Relaxed structures from a DFT study of Al on Cu's site at the 1/2⟨110⟩ 60° dislocation in Cu (Fm-3m)

They can include metastable forms and reference structures, such as a clean host or a free molecule. Learned potentials proposed many of the starting structures, and made any amorphous part.

The defect in the dipole's cell (AlCu629), relaxed in PBEsol with the first 423 atoms held:
630
Lattice="38.3183 0 -0.6299 1.134 24.7042 0.6525 0 0 7.559" pbc="T T T"
Cu 37.302 9.267 -0.253
Cu 34.447 11.239 -0.177
Cu 31.819 0.883 -0.057
Cu 25.798 4.902 -0.086
Cu 21.376 4.965 -0.121
Cu 16.905 5.121 -0.135
Cu 22.924 6.986 -0.073
Cu 27.272 6.958 -0.053
Cu 31.613 7.018 -0.056
Cu 18.603 7.118 -0.092
Cu 35.933 7.139 -0.117
Cu 33.022 9.123 -0.106
Cu 30.176 11.139 -0.064
Cu 36.321 1.027 0.007
Cu 33.232 2.956 -0.027
Cu 37.722 3.107 0.033
Cu 30.205 4.933 -0.049
Cu 34.618 5.036 -0.019
Cu 24.434 9.028 -0.037
Cu 28.729 9.04 -0.048
Cu 20.152 9.137 -0.045
Cu 1.882 7.311 0.271
Cu 34.638 21.572 0.59
Cu 36.044 23.65 0.636
Cu 2.519 1.179 0.718
Cu 0.779 5.183 0.729
Cu 37.773 19.651 0.664
Cu 39.147 21.733 0.676
Cu 3.948 3.23 0.837
Cu 36.519 17.538 0.844
Cu 7.054 1.239 0.867
Cu 38.01 13.446 0.908
Cu 11.574 1.232 0.953
Cu 8.514 3.272 1.002
Cu 5.376 5.264 1.049
Cu 36.582 11.314 0.997
Cu 35.155 15.408 1.004
Cu 13.071 3.241 1.051
Cu 19.151 5.034 1.129
Cu 14.624 5.216 1.125
Cu 9.965 5.306 1.124
Cu 38.073 7.225 1.056
Cu 35.164 9.186 1.094
Cu 33.741 13.292 1.095
Cu 34.068 0.947 1.237
Cu 31.001 2.902 1.207
Cu 23.59 4.921 1.154
Cu 28.002 4.907 1.194
Cu 32.408 4.977 1.225
Cu 20.756 7.04 1.176
Cu 25.098 6.959 1.198
Cu 29.444 6.98 1.209
Cu 33.777 7.071 1.185
Cu 16.478 7.215 1.163
Cu 8.213 7.37 1.197
Cu 12.332 7.409 1.169
Cu 26.582 9.021 1.222
Cu 22.288 9.067 1.22
Cu 30.876 9.075 1.191
Cu 18.027 9.23 1.212
Cu 13.807 9.441 1.219
Cu 9.595 9.493 1.25
Cu 32.311 11.181 1.15
Cu 35.471 3.026 1.258
Cu 36.843 5.107 1.274
Cu 5.38 9.435 1.33
Cu 6.79 11.538 1.327
Cu 15.279 11.455 1.26
Cu 11.032 11.574 1.276
Cu 8.23 13.638 1.325
Cu 12.496 13.624 1.302
Cu 9.696 15.72 1.333
Cu 13.987 15.659 1.337
Cu 6.839 17.767 1.347
Cu 3.883 19.775 1.335
Cu 2.234 23.81 1.326
Cu 4.005 7.338 1.35
Cu 2.533 11.462 1.442
Cu 3.964 13.57 1.393
Cu 1.111 15.571 1.445
Cu 5.401 15.675 1.358
Cu 2.503 17.683 1.365
Cu 11.186 17.778 1.36
Cu 8.288 19.837 1.367
Cu 12.703 19.811 1.406
Cu 5.296 21.849 1.355
Cu 9.753 21.882 1.421
Cu 6.732 23.905 1.412
Cu 1.119 9.351 1.524
Cu 14.21 21.822 1.469
Cu 11.227 23.913 1.505
Cu 0.26 1.11 1.93
Cu 35.528 19.575 1.856
Cu 36.899 21.653 1.904
Cu 33.785 23.576 1.852
Cu 38.3 23.733 1.927
Cu 1.669 3.186 1.986
Cu 38.663 17.619 2.031
Cu 4.785 1.219 2.052
Cu 9.318 1.248 2.18
Cu 13.827 1.177 2.232
Cu 6.231 3.251 2.2
Cu 3.078 5.236 2.17
Cu 38.716 11.397 2.162
Cu 37.29 15.494 2.156
Cu 34.39 17.446 2.242
Cu 15.343 3.156 2.32
Cu 10.794 3.279 2.294
Cu 37.302 9.267 2.267
Cu 34.447 11.239 2.343
Cu 35.876 13.363 2.262
Cu 25.798 4.902 2.434
Cu 21.376 4.965 2.399
Cu 16.905 5.121 2.384
Cu 7.662 5.286 2.365
Cu 12.299 5.29 2.387
Cu 22.924 6.986 2.447
Cu 18.603 7.118 2.427
Cu 35.933 7.139 2.403
Cu 14.389 7.326 2.424
Cu 10.282 7.41 2.438
Cu 33.022 9.123 2.414
Cu 31.819 0.883 2.463
Cu 36.321 1.027 2.526
Cu 33.232 2.956 2.492
Cu 30.205 4.933 2.47
Cu 34.618 5.036 2.501
Cu 27.272 6.958 2.466
Cu 31.613 7.018 2.463
Cu 6.117 7.343 2.503
Cu 24.434 9.028 2.483
Cu 28.729 9.04 2.472
Cu 20.152 9.137 2.475
Cu 15.915 9.339 2.473
Cu 7.49 9.461 2.54
Cu 11.7 9.499 2.49
Cu 30.176 11.139 2.456
Cu 17.398 11.351 2.517
Cu 13.156 11.537 2.525
Cu 37.722 3.107 2.552
Cu 4.665 11.505 2.634
Cu 8.911 11.566 2.556
Cu 6.098 13.609 2.611
Cu 10.362 13.648 2.569
Cu 14.627 13.561 2.56
Cu 7.548 15.706 2.6
Cu 11.843 15.705 2.593
Cu 4.669 17.732 2.61
Cu 13.359 17.744 2.632
Cu 9.011 17.784 2.611
Cu 1.675 19.72 2.579
Cu 6.086 19.815 2.609
Cu 10.493 19.836 2.647
Cu 3.066 21.799 2.589
Cu 7.524 21.876 2.647
Cu 4.482 23.87 2.623
Cu 3.256 9.406 2.669
Cu 1.828 13.517 2.715
Cu 3.254 15.63 2.651
Cu 11.98 21.866 2.709
Cu 8.982 23.918 2.724
Cu 1.882 7.311 2.79
Cu 13.468 23.881 2.791
Cu 34.638 21.572 3.11
Cu 2.519 1.179 3.238
Cu 0.779 5.183 3.249
Cu 37.773 19.651 3.183
Cu 39.147 21.733 3.195
Cu 36.044 23.65 3.156
Cu 7.054 1.239 3.387
Cu 3.948 3.23 3.357
Cu 38.01 13.446 3.427
Cu 36.519 17.538 3.364
Cu 11.574 1.232 3.472
Cu 8.514 3.272 3.521
Cu 36.582 11.314 3.517
Cu 35.155 15.408 3.524
Cu 13.071 3.241 3.571
Cu 19.151 5.034 3.649
Cu 14.624 5.216 3.644
Cu 5.376 5.264 3.569
Cu 9.965 5.306 3.644
Cu 38.073 7.225 3.576
Cu 35.164 9.186 3.614
Cu 33.741 13.292 3.615
Cu 31.001 2.902 3.727
Cu 23.59 4.921 3.674
Cu 28.002 4.907 3.713
Cu 32.408 4.977 3.744
Cu 20.756 7.04 3.696
Cu 25.098 6.959 3.718
Cu 29.444 6.98 3.729
Cu 33.777 7.071 3.705
Cu 16.478 7.215 3.683
Cu 8.213 7.37 3.717
Cu 12.332 7.409 3.689
Cu 26.582 9.021 3.741
Cu 22.288 9.067 3.739
Cu 30.876 9.075 3.711
Cu 18.027 9.23 3.732
Cu 13.807 9.441 3.739
Cu 32.311 11.181 3.669
Cu 34.068 0.947 3.757
Cu 35.471 3.026 3.777
Cu 36.843 5.107 3.793
Cu 5.38 9.435 3.849
Cu 9.595 9.493 3.769
Cu 6.79 11.538 3.847
Cu 15.279 11.455 3.779
Cu 11.032 11.574 3.796
Cu 8.23 13.638 3.844
Cu 12.496 13.624 3.822
Cu 2.234 23.81 3.846
Cu 4.005 7.338 3.87
Cu 3.964 13.57 3.913
Cu 5.401 15.675 3.878
Cu 9.696 15.72 3.853
Cu 13.987 15.659 3.857
Cu 2.503 17.683 3.885
Cu 6.839 17.767 3.866
Cu 11.186 17.778 3.88
Cu 3.883 19.775 3.854
Cu 8.288 19.837 3.887
Cu 12.703 19.811 3.925
Cu 5.296 21.849 3.875
Cu 9.753 21.882 3.941
Cu 6.732 23.905 3.932
Cu 1.119 9.351 4.043
Cu 2.533 11.462 3.961
Cu 1.111 15.571 3.965
Cu 14.21 21.822 3.989
Cu 11.227 23.913 4.024
Cu 0.26 1.11 4.449
Cu 35.528 19.575 4.376
Cu 36.899 21.653 4.424
Cu 33.785 23.576 4.372
Cu 38.3 23.733 4.447
Cu 1.669 3.186 4.505
Cu 38.663 17.619 4.55
Cu 4.785 1.219 4.571
Cu 9.318 1.248 4.7
Cu 6.231 3.251 4.719
Cu 3.078 5.236 4.69
Cu 38.716 11.397 4.681
Cu 37.29 15.494 4.676
Cu 13.827 1.177 4.751
Cu 15.343 3.156 4.84
Cu 10.794 3.279 4.814
Cu 37.302 9.267 4.786
Cu 35.876 13.363 4.781
Cu 34.39 17.446 4.762
Cu 21.376 4.965 4.919
Cu 16.905 5.121 4.904
Cu 7.662 5.286 4.885
Cu 12.299 5.29 4.907
Cu 18.603 7.118 4.947
Cu 35.933 7.139 4.922
Cu 14.389 7.326 4.943
Cu 33.022 9.123 4.934
Cu 34.447 11.239 4.862
Cu 31.819 0.883 4.982
Cu 36.321 1.027 5.046
Cu 33.232 2.956 5.012
Cu 25.798 4.902 4.953
Cu 30.205 4.933 4.99
Cu 34.618 5.036 5.02
Cu 22.924 6.986 4.966
Cu 27.272 6.958 4.986
Cu 31.613 7.018 4.983
Cu 6.117 7.343 5.022
Cu 10.282 7.41 4.958
Cu 24.434 9.028 5.003
Cu 28.729 9.04 4.992
Cu 20.152 9.137 4.994
Cu 15.915 9.339 4.992
Cu 11.7 9.499 5.01
Cu 30.176 11.139 4.975
Cu 17.398 11.351 5.037
Cu 13.156 11.537 5.045
Cu 37.722 3.107 5.072
Cu 7.49 9.461 5.06
Cu 8.911 11.566 5.076
Cu 6.098 13.609 5.131
Cu 10.362 13.648 5.089
Cu 14.627 13.561 5.08
Cu 7.548 15.706 5.12
Cu 11.843 15.705 5.113
Cu 4.669 17.732 5.129
Cu 9.011 17.784 5.13
Cu 1.675 19.72 5.099
Cu 6.086 19.815 5.129
Cu 3.066 21.799 5.109
Cu 4.482 23.87 5.142
Cu 3.256 9.406 5.188
Cu 4.665 11.505 5.153
Cu 1.828 13.517 5.234
Cu 3.254 15.63 5.17
Cu 13.359 17.744 5.151
Cu 10.493 19.836 5.167
Cu 7.524 21.876 5.167
Cu 11.98 21.866 5.229
Cu 8.982 23.918 5.244
Cu 1.882 7.311 5.31
Cu 13.468 23.881 5.311
Cu 34.638 21.571 5.63
Cu 37.773 19.651 5.703
Cu 39.147 21.733 5.715
Cu 36.044 23.65 5.675
Cu 2.519 1.179 5.758
Cu 0.779 5.183 5.768
Cu 7.054 1.239 5.907
Cu 3.948 3.23 5.877
Cu 38.01 13.446 5.947
Cu 36.519 17.538 5.883
Cu 11.574 1.232 5.992
Cu 8.514 3.272 6.041
Cu 36.582 11.314 6.036
Cu 35.155 15.408 6.043
Cu 13.071 3.241 6.09
Cu 5.376 5.264 6.088
Cu 38.073 7.225 6.096
Cu 35.164 9.186 6.133
Cu 33.741 13.292 6.134
Cu 31.001 2.902 6.247
Cu 23.59 4.921 6.194
Cu 28.002 4.907 6.233
Cu 19.151 5.034 6.168
Cu 14.624 5.216 6.164
Cu 9.965 5.306 6.164
Cu 20.756 7.04 6.215
Cu 25.098 6.959 6.237
Cu 29.444 6.98 6.249
Cu 33.777 7.071 6.224
Cu 16.478 7.215 6.202
Cu 8.213 7.37 6.236
Cu 12.332 7.409 6.209
Cu 30.876 9.075 6.231
Cu 32.311 11.181 6.189
Cu 34.068 0.947 6.277
Cu 35.471 3.026 6.297
Cu 32.408 4.977 6.264
Cu 36.843 5.107 6.313
Cu 26.582 9.021 6.261
Cu 22.288 9.067 6.259
Cu 18.027 9.23 6.251
Cu 13.807 9.441 6.258
Cu 9.595 9.493 6.289
Cu 15.279 11.455 6.299
Cu 11.032 11.574 6.316
Cu 12.496 13.624 6.342
Cu 4.005 7.338 6.389
Cu 5.38 9.435 6.369
Cu 6.79 11.538 6.367
Cu 3.964 13.57 6.433
Cu 8.23 13.638 6.364
Cu 5.401 15.675 6.397
Cu 9.696 15.72 6.373
Cu 13.987 15.659 6.377
Cu 2.503 17.683 6.404
Cu 6.839 17.767 6.386
Cu 11.186 17.778 6.4
Cu 3.883 19.775 6.374
Cu 8.288 19.837 6.406
Cu 12.703 19.811 6.445
Cu 5.296 21.849 6.395
Cu 2.234 23.81 6.365
Cu 2.533 11.462 6.481
Cu 1.111 15.571 6.484
Cu 14.21 21.822 6.509
Cu 9.753 21.882 6.461
Cu 6.732 23.905 6.452
Cu 11.227 23.913 6.544
Cu 1.119 9.351 6.563
Cu 35.528 19.575 6.895
Cu 36.899 21.653 6.944
Cu 33.785 23.576 6.892
Cu 0.26 1.11 6.969
Cu 1.669 3.186 7.025
Cu 38.3 23.733 6.966
Cu 4.785 1.219 7.091
Cu 38.663 17.619 7.07
Cu 9.318 1.248 7.22
Cu 6.231 3.251 7.239
Cu 3.078 5.236 7.209
Cu 38.716 11.397 7.201
Cu 37.29 15.494 7.196
Cu 13.827 1.177 7.271
Cu 10.794 3.279 7.334
Cu 35.876 13.363 7.301
Cu 34.39 17.446 7.281
Cu 15.343 3.156 7.359
Cu 7.662 5.286 7.405
Cu 12.299 5.29 7.426
Cu 6.117 7.343 7.542
Cu 14.389 7.326 7.463
Cu 10.282 7.41 7.478
Cu 15.915 9.339 7.512
Cu 11.7 9.499 7.53
Cu 7.49 9.461 7.58
Cu 17.398 11.351 7.556
Cu 13.156 11.537 7.565
Cu 8.911 11.566 7.595
Cu 10.362 13.648 7.61
Cu 14.627 13.561 7.599
Cu 7.548 15.706 7.64
Cu 11.843 15.705 7.633
Cu 4.669 17.732 7.649
Cu 1.675 19.72 7.619
Cu 6.086 19.815 7.648
Cu 3.066 21.799 7.628
Cu 3.256 9.406 7.708
Cu 4.665 11.505 7.673
Cu 6.098 13.609 7.651
Cu 3.254 15.63 7.69
Cu 13.359 17.744 7.671
Cu 9.011 17.784 7.651
Cu 10.493 19.836 7.686
Cu 7.524 21.876 7.688
Cu 11.98 21.866 7.75
Cu 4.482 23.87 7.662
Cu 1.828 13.517 7.754
Cu 8.982 23.918 7.763
Cu 13.468 23.881 7.83
Cu 18.338 0.993 -0.26
Cu 27.322 0.827 -0.155
Cu 22.831 0.853 -0.227
Cu 19.851 2.971 -0.182
Cu 24.317 2.87 -0.147
Cu 28.773 2.87 -0.083
Cu 31.608 13.243 -0.091
Cu 25.913 11.089 -0.016
Cu 21.645 11.159 -0.004
Cu 23.115 13.183 0.031
Cu 27.361 13.18 -0.005
Cu 28.777 15.286 0.007
Cu 30.154 17.398 0.034
Cu 24.567 15.225 0.065
Cu 20.351 15.373 0.085
Cu 25.971 17.339 0.116
Cu 21.864 17.382 0.136
Al 24.041 19.433 0.176
Cu 28.663 19.461 0.203
Cu 20.954 21.565 0.245
Cu 25.534 21.472 0.274
Cu 22.474 23.552 0.333
Cu 33.241 19.514 0.438
Cu 30.087 21.497 0.381
Cu 26.994 23.501 0.389
Cu 31.525 23.53 0.526
Cu 20.587 0.91 1.013
Cu 16.083 1.09 0.987
Cu 25.075 0.825 1.061
Cu 22.087 2.907 1.092
Cu 26.545 2.858 1.143
Cu 17.604 3.059 1.068
Cu 29.571 0.844 1.158
Cu 28.044 11.108 1.226
Cu 29.481 13.209 1.22
Cu 30.891 15.31 1.211
Cu 32.267 17.402 1.166
Cu 23.778 11.103 1.253
Cu 19.518 11.245 1.257
Cu 25.241 13.158 1.277
Cu 20.99 13.259 1.297
Cu 16.752 13.47 1.3
Cu 22.457 15.27 1.338
Cu 26.672 15.255 1.302
Cu 18.242 15.486 1.346
Cu 23.914 17.298 1.398
Cu 28.051 17.379 1.351
Cu 19.786 17.5 1.397
Cu 15.522 17.684 1.384
Cu 26.385 19.442 1.446
Cu 21.672 19.502 1.445
Cu 17.144 19.687 1.431
Cu 30.941 19.481 1.534
Cu 23.23 21.491 1.52
Cu 18.694 21.661 1.495
Cu 15.712 23.816 1.55
Cu 27.808 21.48 1.572
Cu 24.73 23.504 1.614
Cu 20.218 23.631 1.578
Cu 29.257 23.509 1.709
Cu 32.365 21.517 1.751
Cu 22.831 0.85 2.292
Cu 18.337 0.994 2.259
Cu 19.851 2.972 2.337
Cu 27.32 0.824 2.364
Cu 24.317 2.869 2.373
Cu 28.773 2.869 2.437
Cu 31.608 13.243 2.428
Cu 33.019 15.344 2.382
Cu 25.913 11.089 2.504
Cu 21.645 11.159 2.516
Cu 27.361 13.18 2.514
Cu 28.778 15.287 2.526
Cu 23.116 13.184 2.55
Cu 18.871 13.363 2.559
Cu 24.57 15.224 2.586
Cu 20.351 15.374 2.605
Cu 16.12 15.583 2.603
Cu 25.973 17.337 2.638
Cu 30.153 17.399 2.554
Cu 21.86 17.383 2.66
Cu 17.668 17.601 2.651
Cu 24.026 19.435 2.704
Cu 28.662 19.46 2.724
Cu 19.391 19.598 2.698
Cu 14.917 19.761 2.681
Cu 16.446 21.752 2.744
Cu 25.516 21.46 2.797
Cu 20.955 21.566 2.766
Cu 17.962 23.727 2.824
Cu 30.083 21.495 2.901
Cu 26.987 23.493 2.909
Cu 22.472 23.552 2.853
Cu 33.242 19.514 2.957
Cu 31.523 23.529 3.046
Cu 20.586 0.911 3.533
Cu 16.083 1.09 3.506
Cu 25.073 0.822 3.581
Cu 22.087 2.906 3.612
Cu 17.603 3.059 3.588
Cu 29.569 0.842 3.677
Cu 26.544 2.857 3.662
Cu 28.044 11.108 3.746
Cu 29.481 13.21 3.74
Cu 30.891 15.311 3.731
Cu 32.266 17.402 3.686
Cu 23.778 11.104 3.773
Cu 19.518 11.246 3.776
Cu 25.242 13.157 3.797
Cu 20.991 13.26 3.817
Cu 16.752 13.47 3.82
Cu 26.674 15.253 3.822
Cu 22.46 15.273 3.857
Cu 18.241 15.485 3.865
Cu 23.918 17.309 3.909
Cu 28.052 17.379 3.872
Cu 19.782 17.5 3.917
Cu 15.523 17.684 3.903
Cu 26.366 19.437 3.958
Cu 21.684 19.504 3.957
Cu 17.142 19.687 3.951
Cu 23.229 21.487 4.034
Cu 18.694 21.662 4.015
Cu 30.944 19.481 4.054
Cu 27.8 21.472 4.091
Cu 24.726 23.501 4.135
Cu 20.216 23.633 4.097
Cu 15.712 23.816 4.07
Cu 29.252 23.505 4.228
Cu 32.365 21.517 4.27
Cu 22.831 0.851 4.812
Cu 18.337 0.993 4.779
Cu 27.319 0.823 4.884
Cu 24.317 2.869 4.892
Cu 19.851 2.972 4.857
Cu 31.608 13.243 4.948
Cu 33.018 15.344 4.902
Cu 28.772 2.869 4.956
Cu 25.913 11.089 5.024
Cu 21.645 11.159 5.036
Cu 27.361 13.179 5.035
Cu 28.778 15.287 5.046
Cu 23.115 13.185 5.07
Cu 18.871 13.363 5.079
Cu 24.57 15.226 5.102
Cu 20.351 15.374 5.123
Cu 16.12 15.583 5.123
Cu 30.153 17.398 5.074
Cu 25.974 17.338 5.154
Cu 21.86 17.384 5.171
Cu 17.668 17.601 5.173
Cu 24.024 19.435 5.205
Cu 28.665 19.46 5.24
Cu 19.391 19.598 5.215
Cu 14.917 19.761 5.201
Cu 25.516 21.459 5.312
Cu 20.955 21.567 5.282
Cu 16.446 21.752 5.264
Cu 17.962 23.727 5.344
Cu 30.085 21.495 5.42
Cu 26.985 23.492 5.429
Cu 22.471 23.553 5.371
Cu 33.241 19.514 5.477
Cu 31.524 23.53 5.565
Cu 16.083 1.09 6.026
Cu 25.073 0.826 6.1
Cu 20.587 0.909 6.053
Cu 22.087 2.907 6.131
Cu 17.604 3.058 6.107
Cu 29.571 0.843 6.197
Cu 26.544 2.858 6.182
Cu 32.267 17.402 6.206
Cu 23.778 11.104 6.292
Cu 28.044 11.108 6.266
Cu 19.518 11.245 6.296
Cu 25.241 13.159 6.317
Cu 29.481 13.209 6.259
Cu 20.99 13.259 6.336
Cu 16.752 13.47 6.34
Cu 26.672 15.254 6.341
Cu 30.891 15.31 6.251
Cu 22.457 15.271 6.376
Cu 18.242 15.486 6.385
Cu 23.916 17.3 6.419
Cu 28.052 17.379 6.392
Cu 19.786 17.5 6.437
Cu 15.522 17.684 6.423
Cu 26.388 19.442 6.471
Cu 21.672 19.504 6.47
Cu 17.144 19.687 6.471
Cu 23.228 21.493 6.548
Cu 18.694 21.661 6.534
Cu 30.942 19.481 6.574
Cu 27.81 21.48 6.609
Cu 20.218 23.631 6.617
Cu 15.712 23.816 6.589
Cu 24.729 23.506 6.654
Cu 29.258 23.509 6.748
Cu 32.365 21.517 6.79
Cu 33.019 15.344 7.421
Cu 18.871 13.363 7.599
Cu 16.12 15.583 7.642
Cu 17.668 17.6 7.692
Cu 19.393 19.597 7.736
Cu 14.917 19.761 7.72
Cu 16.446 21.752 7.784
Cu 17.963 23.727 7.863
